Relaxed structures from a DFT study of Re on Co's site at the basal ⟨a⟩ edge dislocation in Co (P63/mmc)

They can include metastable forms and reference structures, such as a clean host or a free molecule. Learned potentials proposed many of the starting structures, and made any amorphous part.

The defect in the dipole's cell (Co743Re, net moment 1230.4 μB), relaxed in RPBE with the first 506 atoms held:
744
Lattice="39.1538 0 0 0.0682 24.4975 2.1788 0 0 8.7151" pbc="T T T"
Co 9.427 5.296 0.511
Co 12.111 5.293 0.528
Co 4.012 5.225 0.642
Co 6.728 5.303 0.561
Co 14.832 5.261 0.603
Co 19.924 0.987 0.742
Co 1.569 1.085 0.725
Co 17.309 1.12 0.718
Co 4.181 1.202 0.7
Co 14.694 1.227 0.691
Co 6.795 1.272 0.68
Co 9.428 1.291 0.673
Co 12.07 1.279 0.676
Co 25.227 4.828 0.71
Co 27.77 4.785 0.712
Co 30.311 4.782 0.713
Co 32.853 4.818 0.712
Co 22.678 4.904 0.705
Co 35.397 4.888 0.71
Co 20.113 5.01 0.694
Co 37.952 4.985 0.704
Co 1.378 5.101 0.686
Co 17.511 5.135 0.667
Co 27.724 0.73 0.791
Co 25.126 0.775 0.777
Co 22.529 0.862 0.76
Co 5.88 9.446 0.857
Co 10.704 9.447 0.927
Co 8.297 9.457 0.914
Co 13.114 9.45 0.887
Co 8.098 3.301 1.234
Co 10.758 3.294 1.22
Co 2.815 3.167 1.345
Co 16.056 3.208 1.316
Co 5.452 3.277 1.287
Co 13.414 3.287 1.257
Co 29.032 2.748 1.447
Co 23.881 2.838 1.432
Co 26.457 2.773 1.443
Co 31.605 2.765 1.446
Co 34.178 2.823 1.438
Co 21.295 2.939 1.408
Co 36.756 2.914 1.421
Co 0.197 3.033 1.391
Co 18.688 3.068 1.37
Co 26.546 6.84 1.409
Co 29.05 6.818 1.407
Co 31.555 6.834 1.409
Co 24.046 6.899 1.417
Co 34.058 6.886 1.416
Co 21.556 6.989 1.432
Co 36.555 6.968 1.428
Co 39.034 7.077 1.449
Co 24.162 10.996 1.392
Co 21.711 11.099 1.433
Co 21.816 15.221 1.413
Co 19.091 7.109 1.463
Co 2.326 7.209 1.496
Co 16.668 7.256 1.538
Co 19.27 11.233 1.478
Co 16.831 11.371 1.524
Co 19.377 15.364 1.459
Co 16.923 15.485 1.489
Co 7.018 15.61 1.521
Co 9.498 15.634 1.53
Co 11.977 15.621 1.527
Co 14.454 15.571 1.511
Co 4.726 7.351 1.606
Co 4.603 11.448 1.552
Co 7.053 11.51 1.598
Co 9.497 11.519 1.625
Co 11.937 11.513 1.614
Co 14.385 11.471 1.573
Co 7.105 7.394 1.748
Co 14.284 7.38 1.679
Co 9.499 7.357 1.81
Co 11.901 7.366 1.789
Co 8.084 5.301 2.708
Co 10.768 5.293 2.689
Co 13.466 5.29 2.739
Co 2.685 5.163 2.847
Co 16.184 5.202 2.819
Co 5.364 5.279 2.782
Co 24.104 8.946 2.848
Co 26.58 8.887 2.831
Co 24.179 13.047 2.793
Co 21.736 13.16 2.842
Co 21.909 17.282 2.842
Co 23.828 0.813 2.948
Co 21.228 0.921 2.93
Co 0.264 1.021 2.915
Co 2.875 1.147 2.892
Co 18.617 1.054 2.909
Co 5.487 1.244 2.867
Co 16.001 1.18 2.883
Co 8.109 1.286 2.854
Co 10.75 1.288 2.852
Co 13.384 1.26 2.861
Co 26.499 4.802 2.89
Co 29.041 4.779 2.891
Co 31.582 4.795 2.891
Co 34.124 4.849 2.89
Co 23.953 4.862 2.887
Co 36.673 4.933 2.886
Co 0.084 5.042 2.875
Co 21.398 4.954 2.88
Co 18.818 5.07 2.862
Co 21.639 9.041 2.872
Co 19.189 9.169 2.905
Co 2.234 9.27 2.934
Co 19.297 13.301 2.887
Co 16.854 13.429 2.932
Co 19.474 17.422 2.902
Co 17 17.535 2.927
Co 14.507 17.618 2.94
Co 6.996 17.656 2.944
Co 9.501 17.681 2.947
Co 12.005 17.668 2.946
Co 17.234 21.588 2.938
Co 4.356 21.657 2.92
Co 6.929 21.723 2.91
Co 12.077 21.736 2.91
Co 14.652 21.68 2.919
Co 9.502 21.751 2.907
Co 26.424 0.747 2.964
Co 16.754 9.315 2.956
Co 4.665 9.403 2.997
Co 14.325 9.43 3.032
Co 4.591 13.5 2.958
Co 14.402 13.522 2.971
Co 7.047 13.562 2.987
Co 9.499 13.581 2.998
Co 11.949 13.57 2.994
Co 22.46 21.324 3.022
Co 19.834 21.465 2.972
Co 9.501 9.449 3.107
Co 7.091 9.462 3.068
Co 11.908 9.45 3.091
Co 6.774 3.299 3.437
Co 9.428 3.297 3.399
Co 12.088 3.293 3.412
Co 1.503 3.099 3.549
Co 17.375 3.14 3.523
Co 4.133 3.23 3.496
Co 14.736 3.26 3.465
Co 25.169 2.801 3.617
Co 27.744 2.755 3.625
Co 30.319 2.752 3.626
Co 32.892 2.789 3.622
Co 22.59 2.884 3.6
Co 35.466 2.864 3.609
Co 19.995 3.001 3.57
Co 38.051 2.971 3.586
Co 27.798 6.824 3.586
Co 30.302 6.821 3.586
Co 22.799 6.94 3.602
Co 25.295 6.865 3.591
Co 32.807 6.855 3.591
Co 35.308 6.923 3.6
Co 20.319 7.046 3.622
Co 37.798 7.02 3.615
Co 1.109 7.141 3.646
Co 22.936 11.042 3.591
Co 25.389 10.961 3.555
Co 20.49 11.164 3.634
Co 23.031 15.149 3.56
Co 20.598 15.294 3.617
Co 15.861 19.616 3.647
Co 5.689 19.667 3.643
Co 8.231 19.712 3.642
Co 10.772 19.718 3.642
Co 13.314 19.685 3.644
Co 21.213 23.411 3.63
Co 18.601 23.545 3.607
Co 3.012 23.633 3.595
Co 5.606 23.722 3.579
Co 13.402 23.739 3.573
Co 15.998 23.662 3.589
Co 8.2 23.768 3.565
Co 10.802 23.773 3.561
Co 17.873 7.18 3.671
Co 3.531 7.281 3.721
Co 18.051 11.304 3.68
Co 3.38 11.396 3.708
Co 15.61 11.429 3.727
Co 18.152 15.428 3.654
Co 15.69 15.533 3.68
Co 5.779 15.585 3.692
Co 8.258 15.627 3.706
Co 10.738 15.632 3.709
Co 13.216 15.601 3.699
Co 23.664 19.266 3.73
Co 21.01 19.397 3.677
Co 18.421 19.517 3.656
Co 23.829 23.294 3.657
Co 15.473 7.331 3.782
Co 5.828 11.487 3.755
Co 8.277 11.519 3.794
Co 10.717 11.517 3.803
Co 13.16 11.499 3.775
Co 5.916 7.396 3.861
Co 13.095 7.382 3.925
Co 8.299 7.373 3.97
Co 10.701 7.354 3.988
Co 6.728 5.302 4.919
Co 9.427 5.296 4.868
Co 12.111 5.294 4.886
Co 14.694 1.227 5.049
Co 6.795 1.272 5.037
Co 9.428 1.291 5.031
Co 12.07 1.279 5.034
Co 1.378 5.101 5.043
Co 17.511 5.135 5.024
Co 4.011 5.226 4.999
Co 14.831 5.261 4.96
Co 25.342 8.911 5.017
Co 27.82 8.871 5.004
Co 22.87 8.989 5.038
Co 22.956 13.097 4.997
Co 20.517 13.23 5.044
Co 23.109 17.205 4.966
Co 27.724 0.73 5.149
Co 25.126 0.775 5.135
Co 22.529 0.862 5.118
Co 19.924 0.987 5.099
Co 1.569 1.085 5.083
Co 17.309 1.12 5.075
Co 4.181 1.202 5.058
Co 25.227 4.828 5.067
Co 27.77 4.785 5.07
Co 30.311 4.782 5.07
Co 32.853 4.818 5.07
Co 22.678 4.904 5.063
Co 35.397 4.888 5.068
Co 20.113 5.01 5.052
Co 37.952 4.985 5.061
Co 20.412 9.102 5.065
Co 1.014 9.201 5.09
Co 17.97 9.241 5.106
Co 3.45 9.34 5.14
Co 18.077 13.368 5.088
Co 15.628 13.481 5.131
Co 20.697 17.355 5.057
Co 18.241 17.482 5.096
Co 5.744 17.63 5.119
Co 13.257 17.647 5.123
Co 15.755 17.58 5.113
Co 8.248 17.673 5.125
Co 10.753 17.679 5.126
Co 18.531 21.53 5.132
Co 15.941 21.639 5.106
Co 5.642 21.695 5.093
Co 8.215 21.742 5.087
Co 10.789 21.749 5.087
Co 13.364 21.713 5.092
Co 5.88 9.446 5.214
Co 15.539 9.382 5.171
Co 13.114 9.45 5.245
Co 5.819 13.536 5.153
Co 8.274 13.576 5.174
Co 10.724 13.579 5.176
Co 13.175 13.552 5.164
Co 23.78 21.263 5.231
Co 21.144 21.395 5.174
Co 10.704 9.447 5.285
Co 8.297 9.457 5.272
Co 5.452 3.278 5.645
Co 8.099 3.301 5.591
Co 10.759 3.294 5.577
Co 13.414 3.287 5.615
Co 0.197 3.033 5.748
Co 18.688 3.068 5.727
Co 2.815 3.167 5.703
Co 16.056 3.208 5.674
Co 24.162 10.996 5.749
Co 6.902 23.75 5.75
Co 9.5 23.775 5.739
Co 12.103 23.761 5.744
Co 29.031 2.748 5.805
Co 23.881 2.838 5.789
Co 26.457 2.773 5.801
Co 31.605 2.765 5.803
Co 34.178 2.823 5.795
Co 21.295 2.939 5.766
Co 36.756 2.914 5.778
Co 26.546 6.84 5.767
Co 29.05 6.818 5.765
Co 31.555 6.834 5.767
Co 24.046 6.899 5.774
Co 34.058 6.886 5.774
Co 21.556 6.989 5.789
Co 36.555 6.968 5.786
Co 19.091 7.109 5.82
Co 39.034 7.077 5.806
Co 21.711 11.099 5.791
Co 19.27 11.233 5.835
Co 21.816 15.221 5.771
Co 19.377 15.364 5.816
Co 16.923 15.485 5.847
Co 19.71 19.459 5.843
Co 4.416 19.633 5.823
Co 17.138 19.57 5.829
Co 6.96 19.694 5.821
Co 9.501 19.72 5.82
Co 12.043 19.706 5.822
Co 14.587 19.655 5.824
Co 22.522 23.348 5.822
Co 25.137 23.254 5.847
Co 19.906 23.478 5.797
Co 17.298 23.608 5.777
Co 4.309 23.683 5.766
Co 14.7 23.706 5.76
Co 2.326 7.209 5.854
Co 16.668 7.256 5.895
Co 4.603 11.448 5.91
Co 16.831 11.371 5.882
Co 14.385 11.471 5.93
Co 7.018 15.61 5.879
Co 9.498 15.634 5.888
Co 11.977 15.621 5.884
Co 14.454 15.571 5.869
Co 22.325 19.331 5.877
Co 4.726 7.352 5.964
Co 14.284 7.38 6.036
Co 7.053 11.51 5.956
Co 9.497 11.519 5.982
Co 11.937 11.513 5.972
Co 7.105 7.393 6.106
Co 11.901 7.366 6.147
Co 9.498 7.357 6.167
Co 10.768 5.293 7.047
Co 5.364 5.28 7.14
Co 8.084 5.301 7.065
Co 13.467 5.29 7.097
Co 2.875 1.147 7.249
Co 5.487 1.244 7.225
Co 16.001 1.18 7.24
Co 8.109 1.286 7.211
Co 10.75 1.288 7.21
Co 13.385 1.26 7.218
Co 26.499 4.802 7.247
Co 29.041 4.779 7.249
Co 31.582 4.795 7.249
Co 34.124 4.849 7.248
Co 23.953 4.862 7.244
Co 36.673 4.933 7.244
Co 0.084 5.042 7.233
Co 21.398 4.954 7.237
Co 18.818 5.07 7.22
Co 2.685 5.163 7.205
Co 16.184 5.202 7.176
Co 24.104 8.946 7.205
Co 26.58 8.887 7.188
Co 21.639 9.041 7.229
Co 24.179 13.047 7.151
Co 21.736 13.16 7.199
Co 19.297 13.3 7.245
Co 21.909 17.282 7.2
Co 26.424 0.747 7.322
Co 23.828 0.813 7.305
Co 21.228 0.921 7.288
Co 0.264 1.021 7.273
Co 18.617 1.054 7.266
Co 19.189 9.169 7.262
Co 2.234 9.27 7.291
Co 16.754 9.314 7.314
Co 16.854 13.429 7.289
Co 4.591 13.5 7.315
Co 14.402 13.522 7.328
Co 7.047 13.562 7.345
Co 19.474 17.422 7.259
Co 17.001 17.535 7.285
Co 14.507 17.618 7.297
Co 6.996 17.656 7.302
Co 9.501 17.681 7.305
Co 12.005 17.668 7.304
Co 19.834 21.465 7.33
Co 17.234 21.588 7.296
Co 4.356 21.658 7.278
Co 6.929 21.723 7.268
Co 12.077 21.736 7.267
Co 14.652 21.68 7.276
Co 9.502 21.751 7.265
Co 4.665 9.403 7.354
Co 14.325 9.43 7.389
Co 7.091 9.461 7.426
Co 11.908 9.45 7.449
Co 9.499 13.581 7.356
Co 11.949 13.57 7.351
Co 22.461 21.324 7.38
Co 9.501 9.449 7.464
Co 6.773 3.299 7.794
Co 9.428 3.296 7.756
Co 12.088 3.293 7.769
Co 14.736 3.26 7.823
Co 19.995 3.001 7.927
Co 38.051 2.971 7.944
Co 1.503 3.099 7.906
Co 17.375 3.14 7.881
Co 4.133 3.23 7.853
Co 27.798 6.824 7.944
Co 30.302 6.821 7.944
Co 25.295 6.865 7.948
Co 32.807 6.855 7.948
Co 22.936 11.042 7.948
Co 25.389 10.961 7.912
Co 23.031 15.149 7.917
Co 5.605 23.722 7.937
Co 13.402 23.739 7.93
Co 15.998 23.662 7.947
Co 8.2 23.768 7.922
Co 10.802 23.773 7.919
Co 25.169 2.801 7.975
Co 27.744 2.755 7.982
Co 30.319 2.752 7.983
Co 32.892 2.789 7.979
Co 22.59 2.884 7.958
Co 35.466 2.864 7.967
Co 22.799 6.94 7.959
Co 35.308 6.923 7.958
Co 20.319 7.046 7.98
Co 37.798 7.02 7.973
Co 1.109 7.141 8.003
Co 17.873 7.18 8.028
Co 20.49 11.164 7.992
Co 18.051 11.304 8.037
Co 20.598 15.294 7.975
Co 18.152 15.428 8.011
Co 15.69 15.532 8.037
Co 5.779 15.585 8.049
Co 21.01 19.397 8.035
Co 18.421 19.517 8.013
Co 15.861 19.616 8.005
Co 5.689 19.667 8
Co 8.231 19.712 7.999
Co 10.772 19.718 8
Co 13.314 19.685 8.001
Co 23.829 23.294 8.014
Co 21.214 23.411 7.987
Co 18.601 23.545 7.965
Co 3.012 23.633 7.953
Co 3.531 7.281 8.078
Co 15.473 7.33 8.139
Co 3.38 11.396 8.066
Co 15.61 11.429 8.085
Co 5.828 11.487 8.112
Co 13.16 11.5 8.132
Co 8.258 15.627 8.063
Co 10.738 15.632 8.067
Co 13.216 15.601 8.056
Co 23.664 19.265 8.088
Co 5.916 7.397 8.218
Co 8.276 11.519 8.152
Co 10.717 11.517 8.16
Co 8.298 7.372 8.327
Co 10.701 7.354 8.346
Co 13.095 7.382 8.282
Co 23.109 17.205 9.323
Co 25.342 8.911 9.374
Co 27.82 8.871 9.362
Co 22.87 8.989 9.395
Co 20.412 9.102 9.423
Co 1.014 9.201 9.448
Co 22.956 13.097 9.354
Co 20.517 13.23 9.401
Co 18.077 13.368 9.446
Co 20.697 17.355 9.415
Co 5.642 21.695 9.45
Co 8.215 21.742 9.444
Co 10.789 21.749 9.444
Co 13.364 21.713 9.449
Co 17.97 9.241 9.464
Co 3.45 9.34 9.498
Co 15.539 9.382 9.529
Co 5.819 13.536 9.511
Co 15.628 13.481 9.489
Co 8.274 13.576 9.531
Co 10.724 13.579 9.534
Co 13.175 13.551 9.521
Co 18.241 17.482 9.453
Co 5.744 17.63 9.477
Co 13.257 17.647 9.48
Co 15.755 17.58 9.471
Co 8.248 17.673 9.482
Co 10.753 17.679 9.484
Co 21.144 21.395 9.532
Co 18.531 21.53 9.49
Co 15.941 21.639 9.463
Co 23.78 21.263 9.588
Co 17.298 23.608 10.134
Co 4.309 23.683 10.124
Co 6.902 23.75 10.108
Co 14.7 23.706 10.117
Co 9.5 23.776 10.097
Co 12.103 23.761 10.102
Co 22.325 19.33 10.234
Co 19.71 19.459 10.2
Co 4.416 19.632 10.18
Co 17.138 19.57 10.187
Co 6.96 19.694 10.178
Co 9.501 19.72 10.178
Co 12.043 19.706 10.179
Co 14.587 19.655 10.181
Co 22.522 23.348 10.18
Co 25.137 23.254 10.204
Co 19.906 23.478 10.154
Co 38.118 0.959 0.745
Co 30.328 0.726 0.791
Co 32.924 0.762 0.777
Co 35.518 0.844 0.762
Co 24.244 15.088 1.343
Co 26.614 10.936 1.366
Co 29.064 10.916 1.359
Co 31.516 10.929 1.365
Co 33.973 10.981 1.391
Co 36.427 11.076 1.427
Co 36.335 15.199 1.409
Co 38.873 11.2 1.465
Co 2.159 11.333 1.507
Co 38.777 15.333 1.451
Co 2.074 15.454 1.481
Co 4.542 15.549 1.503
Co 26.658 17.125 2.585
Co 29.033 17.144 2.552
Co 31.401 17.094 2.599
Co 26.626 12.989 2.75
Co 29.065 12.976 2.733
Co 24.29 17.137 2.714
Re 33.834 17.134 2.729
Co 29.059 8.864 2.824
Co 31.539 8.879 2.831
Co 34.018 8.931 2.847
Co 31.508 12.977 2.751
Co 33.961 13.04 2.795
Co 36.41 13.13 2.835
Co 36.279 17.261 2.846
Co 34.22 0.798 2.949
Co 36.817 0.899 2.933
Co 36.488 9.018 2.867
Co 38.945 9.135 2.894
Co 38.849 13.266 2.878
Co 2.139 13.395 2.918
Co 38.701 17.393 2.894
Co 2.009 17.506 2.92
Co 4.497 17.596 2.935
Co 1.779 21.56 2.937
Co 29.026 0.723 2.972
Co 31.627 0.739 2.963
Co 35.722 21.317 3.009
Co 38.34 21.441 2.966
Co 25.102 21.222 3.083
Co 27.758 21.204 3.131
Co 30.424 21.194 3.129
Co 33.078 21.212 3.074
Co 27.862 15.047 3.44
Co 30.264 15.036 3.442
Co 27.839 10.921 3.539
Co 30.289 10.917 3.539
Co 32.677 15.035 3.495
Co 25.454 15.052 3.486
Co 32.744 10.95 3.554
Co 35.2 11.024 3.586
Co 37.651 11.134 3.626
Co 35.137 15.118 3.565
Co 37.563 15.266 3.609
Co 0.85 15.396 3.647
Co 3.147 19.59 3.645
Co 36.963 23.39 3.633
Co 0.415 23.515 3.613
Co 0.94 11.266 3.665
Co 3.308 15.505 3.672
Co 34.547 19.289 3.731
Co 37.175 19.379 3.669
Co 0.595 19.489 3.652
Co 26.45 23.227 3.675
Co 29.091 23.206 3.68
Co 31.731 23.217 3.674
Co 34.35 23.28 3.656
Co 26.394 19.206 3.814
Co 29.088 19.203 3.846
Co 31.813 19.181 3.793
Co 27.857 17.139 4.738
Co 30.247 17.127 4.746
Co 25.479 17.112 4.818
Co 25.403 13.01 4.949
Co 27.847 12.98 4.916
Co 30.287 12.974 4.916
Co 32.617 17.073 4.88
Co 30.298 8.865 5.005
Co 32.778 8.9 5.017
Co 35.255 8.97 5.035
Co 32.735 12.992 4.954
Co 35.184 13.07 4.999
Co 37.626 13.201 5.035
Co 35.041 17.196 4.994
Co 37.462 17.329 5.047
Co 30.327 0.725 5.148
Co 32.924 0.763 5.135
Co 35.518 0.842 5.119
Co 38.117 0.959 5.103
Co 37.719 9.072 5.058
Co 0.915 13.333 5.077
Co 3.364 13.452 5.117
Co 0.766 17.452 5.089
Co 3.248 17.554 5.107
Co 0.483 21.501 5.129
Co 3.069 21.612 5.106
Co 34.392 21.258 5.232
Co 37.029 21.375 5.166
Co 26.426 21.207 5.29
Co 29.089 21.2 5.314
Co 31.75 21.19 5.28
Co 26.66 15.045 5.637
Co 29.065 15.046 5.614
Co 31.472 15.025 5.646
Co 26.614 10.936 5.723
Co 29.063 10.915 5.717
Co 31.515 10.926 5.723
Co 33.972 10.979 5.747
Co 24.243 15.087 5.701
Co 33.905 15.072 5.697
Co 36.428 11.073 5.784
Co 38.873 11.2 5.824
Co 36.337 15.2 5.761
Co 38.776 15.333 5.809
Co 2.075 15.454 5.839
Co 38.457 19.431 5.839
Co 1.87 19.542 5.827
Co 33.037 23.241 5.845
Co 35.656 23.33 5.822
Co 38.266 23.45 5.802
Co 1.715 23.576 5.782
Co 2.16 11.333 5.864
Co 4.541 15.549 5.861
Co 33.157 19.204 5.94
Co 35.853 19.317 5.869
Co 27.769 23.212 5.857
Co 30.414 23.207 5.856
Co 25.027 19.219 5.952
Co 27.743 19.206 6.017
Co 30.439 19.194 6.007
Co 26.669 17.125 6.942
Co 29.061 17.142 6.91
Co 31.448 17.103 6.976
Co 26.627 12.989 7.107
Co 29.067 12.977 7.09
Co 31.508 12.975 7.112
Co 24.295 17.137 7.071
Co 33.84 17.121 7.083
Co 29.059 8.864 7.182
Co 31.539 8.879 7.189
Co 34.018 8.93 7.204
Co 36.488 9.018 7.225
Co 33.96 13.029 7.154
Co 36.408 13.134 7.193
Co 38.848 13.268 7.236
Co 36.251 17.259 7.181
Co 29.026 0.723 7.329
Co 31.626 0.739 7.321
Co 34.221 0.798 7.306
Co 36.817 0.899 7.29
Co 38.945 9.135 7.251
Co 2.139 13.396 7.276
Co 38.685 17.393 7.251
Co 2.004 17.506 7.277
Co 4.495 17.596 7.292
Co 38.335 21.436 7.325
Co 1.778 21.559 7.295
Co 25.102 21.222 7.44
Co 33.069 21.206 7.436
Co 35.717 21.31 7.371
Co 27.755 21.205 7.487
Co 30.418 21.197 7.48
Co 27.865 15.048 7.797
Co 30.27 15.039 7.803
Co 32.687 15.038 7.842
Co 25.455 15.053 7.844
Co 27.84 10.922 7.897
Co 30.289 10.917 7.897
Co 32.745 10.947 7.911
Co 35.2 11.022 7.943
Co 35.122 15.127 7.905
Co 37.651 11.135 7.983
Co 0.939 11.266 8.022
Co 37.553 15.267 7.967
Co 0.846 15.396 8.003
Co 3.306 15.505 8.029
Co 37.157 19.369 8.03
Co 0.59 19.488 8.009
Co 3.145 19.59 8.003
Co 26.45 23.228 8.032
Co 29.091 23.207 8.037
Co 31.729 23.219 8.031
Co 34.347 23.278 8.012
Co 36.961 23.387 7.991
Co 0.413 23.513 7.97
Co 34.52 19.256 8.062
Co 26.389 19.207 8.169
Co 29.083 19.205 8.2
Co 31.773 19.196 8.163
Co 27.86 17.141 9.091
Co 30.258 17.133 9.107
Co 25.481 17.112 9.174
Co 32.636 17.095 9.17
Co 25.403 13.011 9.306
Co 27.847 12.982 9.273
Co 30.285 12.977 9.276
Co 32.732 12.991 9.309
Co 35.054 17.183 9.289
Co 30.299 8.866 9.363
Co 32.779 8.9 9.375
Co 35.254 8.971 9.393
Co 37.719 9.073 9.416
Co 35.189 13.069 9.35
Co 37.628 13.205 9.394
Co 0.916 13.333 9.434
Co 37.466 17.328 9.408
Co 0.766 17.452 9.444
Co 3.364 13.452 9.474
Co 3.248 17.554 9.464
Co 37.028 21.367 9.525
Co 0.482 21.5 9.486
Co 3.069 21.612 9.463
Co 26.426 21.208 9.647
Co 31.737 21.206 9.64
Co 34.399 21.255 9.576
Co 29.085 21.203 9.672
Co 26.664 15.046 9.994
Co 29.07 15.048 9.972
Co 31.484 15.033 9.996
Co 33.908 15.061 10.036
Co 1.714 23.575 10.139
Co 35.834 19.306 10.23
Co 38.455 19.43 10.195
Co 1.869 19.541 10.183
Co 27.768 23.214 10.215
Co 30.41 23.21 10.217
Co 33.041 23.243 10.202
Co 35.656 23.331 10.179
Co 38.264 23.449 10.158
Co 25.028 19.218 10.311
Co 33.145 19.243 10.266
Co 27.736 19.207 10.372
Co 30.42 19.203 10.372
